Relaxed structures from a DFT study of a Si dangling bond (backed by three C) near the interface of SiO2 on the polar faces of 4H-SiC (model 3)

They can include metastable forms and reference structures, such as a clean host or a free molecule. Learned potentials proposed many of the starting structures, and made any amorphous part.

A reaction's end (C91H8O62Si119), relaxed in HSE06:
280
Lattice="11.0972 0 0 -0.4268 11.089 0 -0.2774 0.1456 26.3739" pbc="T T T"
C 4.114 4.496 0.61
C 3.269 7.486 0.592
C 8.028 0.79 0.679
C 5.024 1.527 0.708
C 10.125 3.015 0.738
C 7.13 3.767 0.683
C 5.504 9.647 0.686
C 0.034 0.056 0.756
C 1.952 2.184 0.754
C 1.149 5.222 0.752
C 9.291 5.97 0.798
C 6.307 6.712 0.768
C 0.329 8.174 0.799
C 8.508 8.981 0.82
C 2.407 10.414 0.838
Si 3.708 2.752 1.244
Si 9.768 1.266 1.283
Si 6.733 2.029 1.316
Si 0.722 3.499 1.346
Si 8.844 4.245 1.328
Si 5.842 4.983 1.308
Si 2.86 5.742 1.271
Si 5.006 7.942 1.307
Si 4.182 10.886 1.288
Si -0.11 6.458 1.374
Si 8.024 7.206 1.354
Si 2.025 8.66 1.379
Si 10.225 9.448 1.414
Si 7.172 10.184 1.373
Si 1.621 0.546 1.628
C 9.726 1.277 3.204
C 6.724 2.022 3.203
C 3.718 2.762 3.169
C 0.743 3.499 3.235
C 8.851 4.238 3.219
C 5.854 4.981 3.197
C 2.881 5.732 3.18
C 8.012 7.217 3.236
C 5.005 7.942 3.202
C 7.163 10.163 3.243
C 4.165 10.889 3.201
C -0.101 6.46 3.256
C 2.037 8.667 3.264
C 10.174 9.427 3.288
C 1.611 0.544 3.417
Si 6.298 0.298 3.848
Si 8.436 2.51 3.838
Si 5.433 3.256 3.82
Si 2.455 4.003 3.83
Si 7.572 5.476 3.839
Si 4.58 6.216 3.833
Si 3.342 1.049 3.888
Si 0.308 1.794 3.909
Si 10.561 4.737 3.863
Si 1.607 6.945 3.872
Si 9.723 7.697 3.882
Si 6.719 8.433 3.85
Si 3.74 9.17 3.863
Si 0.765 9.886 3.948
Si 8.876 10.653 3.875
C 6.299 0.294 5.74
C 8.435 2.512 5.735
C 5.441 3.256 5.718
C 2.461 4.001 5.732
C 7.576 5.476 5.733
C 4.585 6.217 5.728
C 6.719 8.428 5.742
C 3.328 1.046 5.772
C 0.319 1.788 5.787
C 10.571 4.74 5.754
C 1.61 6.952 5.763
C 9.718 7.696 5.77
C 3.738 9.174 5.756
C 0.76 9.901 5.819
C 8.867 10.648 5.765
Si 6.722 2.022 6.347
Si 5.864 4.984 6.346
Si 1.61 0.554 6.403
Si 9.711 1.285 6.382
Si 3.74 2.775 6.367
Si 0.757 3.515 6.383
Si 8.862 4.244 6.354
Si 2.886 5.721 6.373
Si -0.096 6.465 6.387
Si 8.006 7.201 6.365
Si 5.012 7.936 6.369
Si 2.04 8.669 6.409
Si 10.142 9.415 6.411
Si 7.155 10.149 6.369
Si 4.171 10.894 6.381
C 6.72 2.018 8.228
C 3.733 2.773 8.247
C 8.872 4.248 8.234
C 5.862 4.985 8.231
C 8.014 7.203 8.247
C 1.605 0.555 8.295
C 9.716 1.28 8.255
C 0.762 3.514 8.271
C 2.883 5.725 8.262
C -0.09 6.476 8.275
C 5.009 7.933 8.256
C 2.035 8.675 8.296
C 10.145 9.42 8.3
C 7.157 10.14 8.254
C 4.162 10.892 8.261
Si 7.156 3.753 8.828
Si 10.989 0.058 8.927
Si 8.008 0.782 8.857
Si 5.003 1.537 8.866
Si 2.041 2.284 8.915
Si 10.147 3.003 8.869
Si 4.152 4.489 8.883
Si 1.181 5.24 8.909
Si 9.3 5.98 8.875
Si 6.308 6.713 8.862
Si 3.306 7.438 8.919
Si 0.329 8.197 8.943
Si 8.443 8.915 8.916
Si 5.445 9.657 8.88
Si 2.458 10.402 8.913
C 8.002 0.77 10.726
C 4.992 1.536 10.748
C 10.148 2.993 10.746
C 7.161 3.756 10.689
C 6.317 6.716 10.737
C -0.115 0.067 10.835
C 2.045 2.291 10.821
C 4.144 4.491 10.774
C 1.176 5.244 10.806
C 9.319 5.985 10.758
C 3.298 7.434 10.826
C 8.455 8.905 10.827
C 5.442 9.651 10.762
C 2.454 10.408 10.806
C 0.336 8.212 10.86
Si 6.721 2.022 11.27
Si 8.88 4.248 11.298
Si 5.873 4.987 11.293
Si 1.606 0.562 11.431
Si 9.665 1.295 11.419
Si 0.738 3.519 11.403
Si 8.023 7.159 11.427
Si 5.023 7.92 11.381
Si 7.154 10.139 11.378
Si 4.171 10.893 11.384
Si 3.761 2.781 11.462
Si 2.871 5.704 11.469
Si -0.087 6.481 11.456
Si 2.05 8.699 11.487
Si 10.149 9.44 11.508
C 6.716 2.002 13.078
C 8.909 4.26 13.118
C 5.856 4.993 13.106
C 1.606 0.597 13.313
C 9.609 1.308 13.343
C 0.708 3.526 13.282
C 5.029 7.885 13.253
C 7.141 10.114 13.25
C 4.192 10.889 13.266
C 3.796 2.788 13.439
C 2.865 5.683 13.426
C -0.061 6.495 13.374
C 8.028 7.11 13.35
C 2.083 8.73 13.421
C 10.156 9.467 13.467
Si 6.327 0.339 13.761
Si 0.238 1.804 13.829
Si 8.281 2.662 13.841
Si 6.742 8.355 13.828
Si 3.362 1.03 13.908
Si 5.651 3.307 13.871
Si 10.513 4.769 13.878
Si 7.536 5.269 13.862
Si 4.634 6.143 13.851
Si 2.389 3.92 14.028
Si 1.651 7.005 14.027
Si 9.714 7.69 14.001
Si 3.859 9.167 13.952
Si 8.778 10.667 13.985
Si 0.808 10.002 14.058
C 7.163 3.736 15.084
O 6.457 0.563 15.374
O 0.089 1.878 15.44
O 3.422 0.849 15.53
O 10.206 4.841 15.508
O 4.857 5.937 15.46
H 9.695 7.661 15.483
O 6.712 8.252 15.452
O 4.236 9.144 15.581
O 8.461 10.68 15.618
O 2.049 3.642 15.658
O 1.771 7.208 15.664
O 1.014 10.255 15.702
H 7.167 3.731 16.168
Si 7.114 11.101 16.438
Si 1.013 2.658 16.503
Si 5.558 8.742 16.473
Si 2.396 0.178 16.583
Si 10.516 4.894 17.092
Si 4.713 6.046 17.055
Si 1.865 6.767 17.218
O 1.702 1.459 17.319
O 6.305 9.947 17.258
O 7.916 1.191 17.456
O 0.007 3.441 17.496
O 0.591 5.883 17.488
O 3.179 5.885 17.473
O 5.221 7.529 17.485
O 5.504 4.856 17.783
O 2.715 10.545 17.806
O 9.333 5.499 18.024
O 1.83 7.855 18.413
Si 7.609 1.66 18.948
O 7.04 3.169 18.985
Si 5.733 4.098 19.188
Si 9.631 6.278 19.443
O 10.52 7.65 19.427
Si 2.585 10.539 19.418
O 4.477 3.175 19.622
O 6.536 0.68 19.677
Si 0.921 8.222 19.716
O 9 1.595 19.773
O 1.166 9.832 19.832
O 3.837 9.624 19.911
O 8.182 6.699 19.996
O 3.068 0.945 20.056
O 6.004 5.216 20.319
O 10.409 5.183 20.364
O 5.877 7.865 20.507
Si 3.853 2.184 20.753
Si 6.781 6.555 20.774
Si 4.781 8.938 21.03
O 1.372 7.63 21.166
Si 6.285 0.602 21.286
Si 9.06 1.676 21.379
O 5.031 1.541 21.66
O 2.935 3.06 21.747
O 5.592 10.161 21.735
O 9.442 3.168 21.812
Si 10.362 4.486 21.818
O 10.118 0.639 22.007
O 7.606 1.24 21.968
O 3.818 8.141 22.041
O 2.801 5.707 22.095
Si 2.478 7.284 22.297
O 0.707 4.147 22.43
O 7.12 6.374 22.35
Si 2.306 4.26 22.619
O 9.64 5.529 22.795
O 8.761 9.626 23.279
Si 8.251 5.986 23.426
Si 9.501 11.056 23.456
O 2.03 7.602 23.859
O -0.128 11.046 24.126
O 2.709 4.19 24.201
O 8.66 7.267 24.299
Si 8.068 8.733 24.435
O 9.017 0.82 24.471
O 7.746 4.914 24.495
O 6.463 8.629 24.539
O 5.27 4.12 24.623
O 7.142 2.431 24.677
O 3.97 9.105 24.698
O 5.953 11.107 24.684
O 4.076 6.4 24.77
Si 3.911 4.818 25.115
Si 3.174 7.729 25.056
Si 7.587 0.992 25.202
Si 6.751 3.876 25.205
Si 5.389 9.675 25.207
Si 0.82 0.402 25.577
O 1.361 1.971 25.729
O 8.552 9.409 25.811
O 1.741 10.559 25.805
H 4.754 1.655 25.984
H 9.883 3.183 26.015
H 0.817 5.359 26.029
H 6.049 6.86 26.048
H 9.044 6.134 26.083
H 0.051 8.332 26.076

A reaction's end (C91H8O62Si119), relaxed in HSE06:
280
Lattice="11.0972 0 0 -0.4268 11.089 0 -0.2774 0.1456 26.3739" pbc="T T T"
C 4.114 4.496 0.61
C 3.271 7.486 0.594
C 8.029 0.791 0.678
C 5.024 1.528 0.707
C 10.125 3.015 0.736
C 7.128 3.766 0.684
C 5.505 9.648 0.685
C 0.034 0.057 0.754
C 1.952 2.184 0.752
C 1.149 5.223 0.751
C 9.291 5.971 0.796
C 6.307 6.712 0.767
C 0.33 8.175 0.797
C 8.509 8.982 0.819
C 2.408 10.414 0.836
Si 3.708 2.752 1.242
Si 9.768 1.267 1.281
Si 6.732 2.029 1.315
Si 0.722 3.5 1.343
Si 8.843 4.245 1.325
Si 5.842 4.983 1.308
Si 2.861 5.742 1.27
Si 5.007 7.943 1.307
Si 4.183 10.886 1.287
Si -0.11 6.458 1.372
Si 8.024 7.207 1.352
Si 2.026 8.661 1.377
Si 10.226 9.448 1.412
Si 7.172 10.185 1.372
Si 1.622 0.546 1.626
C 9.726 1.277 3.202
C 6.723 2.023 3.201
C 3.718 2.763 3.167
C 0.743 3.5 3.233
C 8.85 4.239 3.217
C 5.854 4.982 3.196
C 2.881 5.732 3.18
C 8.012 7.218 3.234
C 5.005 7.943 3.2
C 7.162 10.164 3.242
C 4.164 10.889 3.2
C -0.102 6.461 3.254
C 2.036 8.668 3.262
C 10.174 9.428 3.286
C 1.611 0.545 3.415
Si 6.297 0.299 3.847
Si 8.435 2.51 3.836
Si 5.432 3.257 3.819
Si 2.455 4.003 3.828
Si 7.571 5.477 3.836
Si 4.58 6.217 3.831
Si 6.719 8.434 3.848
Si 3.341 1.05 3.886
Si 0.307 1.794 3.906
Si 10.561 4.738 3.86
Si 1.607 6.946 3.87
Si 9.722 7.698 3.879
Si 3.739 9.171 3.861
Si 0.764 9.887 3.946
Si 8.876 10.654 3.873
C 6.298 0.295 5.738
C 8.434 2.513 5.732
C 5.439 3.257 5.716
C 2.46 4.002 5.729
C 7.574 5.477 5.73
C 4.584 6.218 5.725
C 6.718 8.43 5.739
C 3.327 1.047 5.77
C 0.318 1.788 5.783
C 10.569 4.741 5.752
C 1.609 6.953 5.761
C 9.717 7.697 5.767
C 3.737 9.175 5.754
C 0.758 9.902 5.817
C 8.866 10.649 5.762
Si 6.721 2.023 6.345
Si 5.863 4.985 6.344
Si 1.609 0.554 6.402
Si 9.71 1.286 6.38
Si 3.739 2.775 6.365
Si 0.755 3.514 6.379
Si 8.86 4.244 6.351
Si 2.886 5.723 6.369
Si -0.098 6.467 6.384
Si 8.004 7.202 6.362
Si 5.011 7.938 6.367
Si 2.039 8.671 6.406
Si 10.14 9.417 6.409
Si 7.154 10.15 6.367
Si 4.169 10.895 6.38
C 6.719 2.019 8.226
C 3.731 2.774 8.245
C 8.869 4.249 8.23
C 5.86 4.987 8.229
C 8.01 7.206 8.243
C 1.604 0.555 8.293
C 9.714 1.281 8.252
C 0.76 3.513 8.265
C 2.883 5.726 8.258
C -0.092 6.477 8.274
C 5.007 7.935 8.254
C 2.034 8.677 8.294
C 10.142 9.422 8.297
C 7.155 10.141 8.253
C 4.161 10.893 8.26
Si 7.153 3.754 8.826
Si 10.987 0.06 8.928
Si 8.007 0.782 8.855
Si 5.001 1.538 8.865
Si 2.039 2.283 8.913
Si 10.144 3.004 8.865
Si 4.151 4.49 8.88
Si 1.182 5.237 8.897
Si 9.291 5.981 8.866
Si 6.306 6.714 8.862
Si 3.305 7.441 8.915
Si 0.327 8.203 8.936
Si 8.441 8.916 8.918
Si 5.443 9.659 8.879
Si 2.456 10.404 8.913
C 8.001 0.771 10.725
C 4.99 1.538 10.746
C 10.144 2.994 10.743
C 7.158 3.756 10.687
C 9.3 5.986 10.749
C 6.316 6.718 10.734
C 10.979 0.067 10.833
C 2.043 2.292 10.82
C 4.142 4.492 10.773
C 1.169 5.249 10.791
C 3.296 7.44 10.825
C 8.452 8.907 10.827
C 5.44 9.652 10.761
C 2.452 10.408 10.806
C 0.331 8.225 10.857
Si 6.719 2.022 11.268
Si 8.875 4.246 11.296
Si 5.874 4.991 11.292
Si 1.6 0.56 11.432
Si 9.665 1.293 11.419
Si 0.732 3.513 11.398
Si -0.121 6.505 11.394
Si 8.022 7.168 11.447
Si 5.025 7.92 11.381
Si 7.153 10.139 11.377
Si 4.17 10.894 11.382
Si 3.758 2.781 11.462
Si 2.878 5.711 11.46
Si 2.047 8.701 11.489
Si 10.137 9.439 11.531
H 0.835 5.694 12.889
C 6.712 2 13.075
C 8.896 4.254 13.115
C 5.862 4.989 13.105
C 7.142 10.113 13.248
C 1.609 0.591 13.314
C 9.609 1.309 13.344
C 0.706 3.508 13.287
C 0.071 6.367 13.329
C 5.033 7.885 13.253
C 4.195 10.892 13.263
C 3.796 2.787 13.438
C 2.883 5.689 13.44
C 8.048 7.109 13.356
C 2.088 8.743 13.427
C 10.155 9.462 13.464
Si 6.33 0.337 13.759
Si 0.243 1.788 13.834
Si 8.273 2.656 13.844
Si 6.753 8.349 13.823
Si 3.361 1.027 13.908
Si 5.652 3.307 13.871
Si 10.477 4.707 13.914
Si 7.537 5.28 13.866
Si 4.652 6.141 13.854
Si 2.395 3.913 14.039
Si 3.871 9.175 13.953
Si 8.783 10.664 13.979
Si 1.714 7.047 14.086
Si 0.793 10.002 14.064
Si 9.662 7.738 14.319
C 7.161 3.736 15.084
O 6.458 0.563 15.373
O 0.095 1.879 15.446
O 6.712 8.253 15.448
O 3.423 0.846 15.53
O 10.182 4.781 15.527
O 4.861 5.933 15.466
O 4.245 9.156 15.58
O 8.462 10.686 15.613
O 2.054 3.641 15.666
O 1.848 7.246 15.703
O 1.011 10.259 15.706
H 7.164 3.728 16.168
Si 7.118 11.103 16.434
Si 1.018 2.656 16.513
Si 5.564 8.745 16.473
Si 2.397 0.175 16.584
Si 10.518 4.892 17.104
Si 4.723 6.043 17.062
Si 1.888 6.765 17.25
O 1.71 1.456 17.325
O 6.312 9.948 17.257
O 0.594 5.896 17.448
O 7.915 1.194 17.453
O 0.029 3.447 17.517
O 3.193 5.868 17.498
O 5.219 7.533 17.484
O 5.526 4.859 17.787
O 2.714 10.537 17.807
O 9.342 5.491 18.043
O 1.849 7.832 18.459
Si 7.612 1.655 18.948
O 7.048 3.166 18.996
Si 5.743 4.097 19.192
O 10.521 7.654 19.434
Si 2.585 10.539 19.42
Si 9.632 6.284 19.453
O 4.483 3.176 19.62
O 6.538 0.675 19.675
Si 0.917 8.225 19.737
O 9.005 1.583 19.769
O 1.165 9.835 19.836
O 3.837 9.626 19.916
O 8.18 6.705 20
O 3.07 0.947 20.054
O 6.008 5.213 20.326
O 10.413 5.197 20.38
O 5.871 7.862 20.513
Si 3.857 2.186 20.75
Si 6.781 6.556 20.779
Si 4.778 8.937 21.035
O 1.353 7.644 21.195
Si 6.286 0.599 21.285
Si 9.063 1.672 21.375
O 5.034 1.541 21.657
O 2.941 3.064 21.744
O 5.591 10.16 21.738
O 9.441 3.166 21.802
Si 10.362 4.483 21.825
O 10.123 0.64 22.007
O 7.609 1.235 21.965
O 3.812 8.142 22.046
O 2.791 5.711 22.096
Si 2.472 7.287 22.308
O 0.707 4.136 22.433
O 7.124 6.378 22.354
Si 2.305 4.259 22.618
O 9.639 5.514 22.813
O 8.762 9.627 23.276
Si 8.25 5.987 23.432
Si 9.503 11.056 23.454
O 2.029 7.601 23.871
O -0.126 11.044 24.125
O 2.708 4.191 24.201
O 8.666 7.271 24.298
Si 8.07 8.735 24.433
O 9.019 0.819 24.47
O 7.734 4.927 24.505
O 6.465 8.631 24.537
O 5.266 4.109 24.625
O 7.153 2.435 24.674
O 3.973 9.104 24.699
O 5.953 11.11 24.684
O 4.08 6.398 24.771
Si 3.911 4.816 25.115
Si 3.178 7.728 25.061
Si 7.589 0.994 25.2
Si 6.748 3.876 25.207
Si 5.391 9.677 25.206
Si 0.821 0.402 25.576
O 1.362 1.971 25.727
O 8.553 9.412 25.809
O 1.742 10.56 25.803
H 4.754 1.656 25.983
H 9.882 3.184 26.012
H 0.818 5.361 26.027
H 6.049 6.859 26.047
H 9.044 6.135 26.082
H 0.051 8.333 26.074
